Relaxed surfaces of ScAl7P8 (P3m1)

Miller indices refer to the conventional cell with roughly a = 7.8 Å, c = 6.4 Å. A slab's termination, or an adsorbate's site, needn't be the most stable one. Unless it was free, the lattice is the bulk crystal's, which may come from another functional.

A (10-10) slab (14 Al, 16 P and 2 Sc atoms), relaxed in r2SCAN+rVV10 with the first 16 atoms held:
32
Lattice="6.3754 0 0 0 7.8129 0 0 0 26.2368" pbc="T T F"
Sc 0.023 0 10.832
P 3.836 0 10.832
P 3.985 3.906 10.822
Al 6.367 3.906 10.829
Al 3.182 1.981 11.975
P 0.823 2.06 12.021
P 0.823 5.753 12.021
Al 3.182 5.832 11.975
P 3.985 1.945 14.219
Al 6.367 1.951 14.216
P 3.985 5.868 14.219
Al 6.367 5.862 14.216
P 0.823 3.906 15.22
P 0.791 0 15.342
Al 3.181 0 15.342
Al 3.182 3.906 15.31
P 3.855 1.968 7.335
P 3.855 5.845 7.335
Al 6.021 1.965 7.922
Al 6.021 5.848 7.922
P 0.821 0 8.338
Al 3.243 0 8.492
Al 3.248 3.906 8.532
P 0.809 3.906 8.57
P 4.017 0 17.583
P 3.858 3.906 17.613
Al 0.089 0 17.671
Sc 0.094 3.906 17.699
Al 2.802 1.905 18.222
Al 2.802 5.908 18.222
P 0.71 1.839 18.983
P 0.71 5.974 18.983

A (11-20) slab (21 Al, 24 P and 3 Sc atoms), relaxed in r2SCAN+rVV10:
48
Lattice="6.3754 0 0 0 13.5323 0 0 0 26.8319" pbc="T T F"
P 0.802 1.207 7.243
P 3.978 3.532 7.503
Al 2.912 1.578 8.022
Al 6.156 3.078 8.035
P 0.798 11.004 9.282
Sc 0.141 13.427 9.313
P 3.954 6.838 9.364
P 3.903 0.013 9.497
Al 3.311 4.582 9.505
P 0.879 4.494 9.56
Al 6.118 6.505 9.912
Al 2.887 11.48 9.946
P 0.876 7.972 11.282
Al 3.258 7.845 11.357
Al 0.065 10.212 11.358
P 0.854 1.099 11.491
Al 3.231 1.151 11.524
Al 0.052 3.321 11.502
P 4.041 3.385 11.47
P 4.037 10.129 11.468
P 0.879 4.409 13.416
Al 3.258 4.495 13.416
Sc 0.109 6.828 13.416
P 3.899 6.798 13.416
P 0.831 11.229 13.416
Al 3.226 11.242 13.416
Al 0.068 13.498 13.416
P 4.047 13.49 13.416
P 0.854 1.099 15.341
Al 3.231 1.151 15.308
Al 0.052 3.321 15.33
P 4.041 3.385 15.362
P 4.037 10.129 15.364
Al 3.258 7.845 15.475
Al 0.065 10.212 15.474
P 0.876 7.972 15.55
Al 6.118 6.505 16.92
Al 2.887 11.48 16.886
P 3.903 0.013 17.335
P 0.879 4.494 17.272
Al 3.311 4.582 17.327
P 3.954 6.838 17.468
Sc 0.141 13.427 17.519
P 0.798 11.004 17.55
Al 2.912 1.578 18.81
Al 6.156 3.078 18.797
P 3.978 3.532 19.329
P 0.802 1.207 19.589

A (10-10) slab (14 Al, 16 P and 2 Sc atoms), relaxed in r2SCAN+rVV10 with the first 16 atoms held:
32
Lattice="6.3754 0 0 0 7.8129 0 0 0 26.1862" pbc="T T F"
P 3.985 1.945 10.847
Al 6.367 1.951 10.844
P 3.985 5.868 10.847
Al 6.367 5.862 10.844
P 0.823 3.906 11.847
Al 3.182 3.906 11.938
P 0.791 0 11.97
Al 3.181 0 11.97
P 3.985 0 14.216
Al 6.367 0 14.222
Sc 0.023 3.906 14.225
P 3.836 3.906 14.225
P 0.823 1.847 15.414
Al 3.182 1.925 15.369
Al 3.182 5.888 15.369
P 0.823 5.966 15.414
Sc 6.282 0 7.342
P 3.821 0 7.357
P 3.94 3.906 7.358
Al 6.072 3.906 8.085
P 0.846 1.969 8.612
Al 3.276 1.974 8.553
P 0.846 5.844 8.612
Al 3.276 5.839 8.553
P 4.014 1.941 17.623
P 4.014 5.872 17.623
Al 0.084 1.914 17.698
Al 0.084 5.899 17.698
Al 2.817 0 18.213
Al 2.852 3.906 18.187
P 0.698 3.906 18.821
P 0.69 0 18.953

A (21-30) slab (28 Al, 32 P and 4 Sc atoms), relaxed in r2SCAN+rVV10 with the first 24 atoms held:
64
Lattice="6.3754 0 0 0 20.671 0 0 0 24.3698" pbc="T T F"
P 0.823 8.161 10.318
Al 3.182 8.131 10.403
Al 3.182 18.425 10.44
P 0.823 18.336 10.457
P 3.985 3.694 11.277
Al 6.367 3.692 11.283
P 3.985 14.018 11.288
Al 6.367 14.024 11.287
Al 3.182 1.498 11.737
P 0.791 11.812 11.712
Al 3.181 11.812 11.712
P 0.823 1.557 11.805
Sc 0.023 7.382 12.565
P 3.836 7.382 12.565
P 3.985 17.724 12.572
Al 6.367 17.72 12.567
P 0.823 15.543 12.875
P 0.823 5.047 13.014
Al 3.182 5.136 12.997
Al 3.182 15.514 12.961
P 3.985 0.729 13.845
Al 6.367 0.735 13.844
P 3.985 11.077 13.835
Al 6.367 11.075 13.841
P 3.812 13.385 7.337
P 3.924 3.14 7.358
Sc 6.329 13.182 7.363
P 0.769 0.809 7.572
P 0.768 10.89 7.781
Al 6.108 2.802 7.939
Al 2.904 1.294 8.248
Al 2.912 11.503 8.286
P 3.885 6.754 8.618
P 3.906 17.055 8.639
Al 3.263 4.549 9.136
Al 3.248 14.847 9.136
P 0.827 4.477 9.165
Al 6.053 6.513 9.179
P 0.827 14.736 9.168
Al 6.048 16.739 9.263
Sc 0.076 0.027 9.875
Al 0.01 10.386 9.934
P 3.847 0.018 9.991
P 3.984 10.346 10.027
P 0.801 19.204 14.225
Al 3.206 19.187 14.299
P 0.81 8.927 14.423
Al 3.195 8.852 14.356
Al 2.823 2.35 15.06
P 3.999 4.376 15.127
Al 2.825 12.68 15.072
Al 0.062 4.269 15.17
Sc 0.107 14.717 15.244
P 3.855 14.79 15.155
P 0.677 2.055 15.699
P 0.711 12.33 15.711
Al 6.113 7.62 16.026
Al 6.116 18.096 16.003
Al 2.897 6.125 16.257
Al 2.863 16.601 16.311
P 3.931 8.161 16.485
P 3.927 18.625 16.46
P 0.735 5.749 16.899
P 0.737 16.36 17.084

A (21-30) slab (28 Al, 32 P and 4 Sc atoms), relaxed in r2SCAN+rVV10 with the first 26 atoms held:
64
Lattice="6.3754 0 0 0 20.671 0 0 0 24.309" pbc="T T F"
P 0.791 19.194 10.442
Al 3.181 19.194 10.442
P 0.823 8.939 10.535
Al 3.182 8.88 10.467
P 3.985 4.436 11.302
Al 6.367 4.431 11.297
Sc 0.023 14.765 11.295
P 3.836 14.765 11.295
P 0.823 2.255 11.605
Al 3.182 2.225 11.691
P 0.823 12.43 11.744
Al 3.182 12.519 11.727
P 3.985 8.112 12.575
Al 6.367 8.118 12.574
P 3.985 18.459 12.565
Al 6.367 18.457 12.571
P 0.791 5.906 13
Al 3.181 5.906 13
Al 3.182 16.263 13.024
P 0.823 16.322 13.092
Sc 0.023 1.476 13.852
P 3.836 1.476 13.852
P 3.985 11.818 13.859
Al 6.367 11.814 13.854
P 0.823 9.637 14.162
Al 3.182 9.608 14.248
P 3.963 3.765 7.418
P 3.906 14.111 7.374
P 0.762 1.334 7.762
P 0.751 11.706 7.823
Al 6.085 13.761 7.964
Al 6.134 3.383 8.05
Al 2.915 1.935 8.32
Al 2.924 12.28 8.335
Sc 6.346 7.488 8.645
P 3.864 17.826 8.639
P 3.86 7.484 8.674
P 0.817 15.582 8.933
Al 3.267 5.241 9.144
Al 3.234 15.606 9.097
P 0.83 5.149 9.159
Al 6.041 17.588 9.168
Al 0.025 0.747 9.924
P 3.992 0.726 10.029
Al 0.024 11.089 9.982
P 4.002 11.077 10.03
P 0.82 19.778 14.347
Al 3.207 19.867 14.342
Al 2.808 3.177 15.09
P 3.993 5.2 15.14
Al 2.845 13.444 15.054
P 3.993 15.477 15.148
Al 0.049 5.171 15.179
Al 0.058 15.413 15.215
P 0.684 13.179 15.657
P 0.68 2.985 15.758
Al 6.103 18.586 16.027
Al 2.898 6.958 16.276
Al 2.855 17.201 16.293
Sc 0.008 8.922 16.456
P 3.832 9.044 16.459
P 3.94 19.215 16.487
P 0.74 6.611 16.901
P 0.723 16.784 17.032

A (10-10) slab (21 Al, 24 P and 3 Sc atoms), relaxed in r2SCAN+rVV10 with the first 16 atoms held:
48
Lattice="6.3754 0 0 0 7.8129 0 0 0 33.003" pbc="T T F"
P 3.985 1.945 14.219
Al 6.367 1.951 14.216
P 3.985 5.868 14.219
Al 6.367 5.862 14.216
P 0.823 3.906 15.22
P 0.791 0 15.342
Al 3.181 0 15.342
Al 3.182 3.906 15.31
P 3.985 0 17.589
Al 6.367 0 17.595
Sc 0.023 3.906 17.598
P 3.836 3.906 17.598
Al 3.182 1.925 18.742
Al 3.182 5.888 18.742
P 0.823 1.847 18.787
P 0.823 5.966 18.787
P 3.868 1.979 7.332
P 3.868 5.834 7.332
Al 6.039 1.979 7.903
Al 6.039 5.834 7.903
P 0.845 0 8.242
Al 3.26 0 8.469
Al 3.255 3.906 8.544
P 0.814 3.906 8.607
Sc 0.068 0 10.732
P 3.858 0 10.807
P 3.976 3.906 10.841
Al 6.352 3.906 10.879
P 0.826 2.027 12.009
Al 3.199 1.97 11.97
P 0.826 5.786 12.009
Al 3.199 5.843 11.97
Al 0.015 1.942 21.004
P 3.998 1.953 20.971
Al 0.015 5.871 21.004
P 3.998 5.86 20.971
Al 3.157 0 22.037
Al 3.169 3.906 22.039
P 0.797 0 22.088
P 0.781 3.906 22.131
P 4.002 3.906 24.297
P 3.837 0 24.35
Al 0.074 3.906 24.464
Sc 0.061 0 24.557
Al 2.789 2.006 24.964
Al 2.789 5.807 24.964
P 0.718 2.083 25.786
P 0.718 5.73 25.786

A (10-10) slab (21 Al, 24 P and 3 Sc atoms), relaxed in r2SCAN+rVV10 with the first 16 atoms held:
48
Lattice="6.3754 0 0 0 7.8129 0 0 0 32.9523" pbc="T T F"
P 3.985 0 14.216
Al 6.367 0 14.222
Sc 0.023 3.906 14.225
P 3.836 3.906 14.225
P 0.823 1.847 15.414
Al 3.182 1.925 15.369
Al 3.182 5.888 15.369
P 0.823 5.966 15.414
P 3.985 1.961 17.613
Al 6.367 1.956 17.61
P 3.985 5.852 17.613
Al 6.367 5.857 17.61
P 0.823 0 18.613
Al 3.182 0 18.704
P 0.791 3.906 18.736
Al 3.181 3.906 18.736
Sc 6.276 0 7.328
P 3.815 0 7.352
P 3.937 3.906 7.37
Al 6.067 3.906 8.108
P 0.837 1.959 8.613
Al 3.268 1.969 8.553
Al 3.268 5.844 8.553
P 0.837 5.854 8.613
P 3.977 1.942 10.848
Al 6.356 1.915 10.846
P 3.977 5.871 10.848
Al 6.356 5.898 10.846
P 0.811 3.906 11.811
Al 3.181 3.906 11.931
P 0.806 0 11.986
Al 3.199 0 11.97
Sc 0.07 0 21.032
P 3.862 0 20.986
Al 0.017 3.906 20.996
P 4.003 3.906 20.966
Al 3.171 1.987 22.093
Al 3.171 5.826 22.093
P 0.812 2.081 22.241
P 0.812 5.732 22.241
P 3.993 1.968 24.366
P 3.993 5.845 24.366
Al 0.058 1.999 24.518
Al 0.058 5.814 24.518
Al 2.835 0 24.941
Al 2.791 3.906 24.972
P 0.69 0 25.617
P 0.681 3.906 25.771
